Relaxed surfaces of ThZrO4 (P2/c)

Miller indices refer to the conventional cell with roughly a = 5.3 Å, b = 5.6 Å, c = 5.5 Å, beta = 96.0°. A slab's termination, or an adsorbate's site, needn't be the most stable one. Unless it was free, the lattice is the bulk crystal's, which may come from another functional.

A (010) slab with F added as an adsorbate (FO16Th4Zr4, net moment 1 μB), relaxed in r2SCAN with the first 16 atoms held:
25
Lattice="5.3421 0 0 -0.5108 5.4917 0 0 0 26.0237" pbc="T T F"
O 1.463 0.168 6.629
O 3.624 2.577 6.629
Th -0.383 4.119 7.537
Zr 2.543 1.373 7.755
O 3.965 0.046 8.573
O 1.121 2.7 8.573
O 3.686 2.805 9.316
O 0.89 5.433 9.316
Zr 2.288 4.119 10.089
Th -0.128 1.373 10.432
O 1.013 3.192 11.335
O 3.563 5.046 11.335
O 1.269 0.446 12.189
O 3.818 2.3 12.189
Th -0.383 4.119 13.091
Zr 2.543 1.373 13.434
O 3.931 0.067 14.25
O 1.16 2.694 14.254
O 3.709 2.769 14.898
O 0.827 5.424 14.853
Zr 2.287 4.119 15.76
Th -0.101 1.37 15.972
F 2.946 0.546 16.828
O 4.113 4.579 16.814
O 1.178 2.957 16.874

A (010) slab with F added as an adsorbate (FO16Th4Zr4, net moment 1 μB), relaxed in r2SCAN with the first 16 atoms held:
25
Lattice="5.3421 0 0 -0.5108 5.4917 0 0 0 26.0237" pbc="T T F"
O 1.463 0.168 6.629
O 3.624 2.577 6.629
Th -0.383 4.119 7.537
Zr 2.543 1.373 7.755
O 3.965 0.046 8.573
O 1.121 2.7 8.573
O 3.686 2.805 9.316
O 0.89 5.433 9.316
Zr 2.288 4.119 10.089
Th -0.128 1.373 10.432
O 1.013 3.192 11.335
O 3.563 5.046 11.335
O 1.269 0.446 12.189
O 3.818 2.3 12.189
Th -0.383 4.119 13.091
Zr 2.543 1.373 13.434
O 3.939 0.047 14.248
O 1.143 2.691 14.242
O 3.746 2.802 14.872
O 0.876 5.474 14.884
Zr 2.307 4.103 15.765
Th -0.118 1.35 15.97
O 2.121 2.197 16.804
F 0.463 3.695 16.82
O 3.363 5.315 16.874
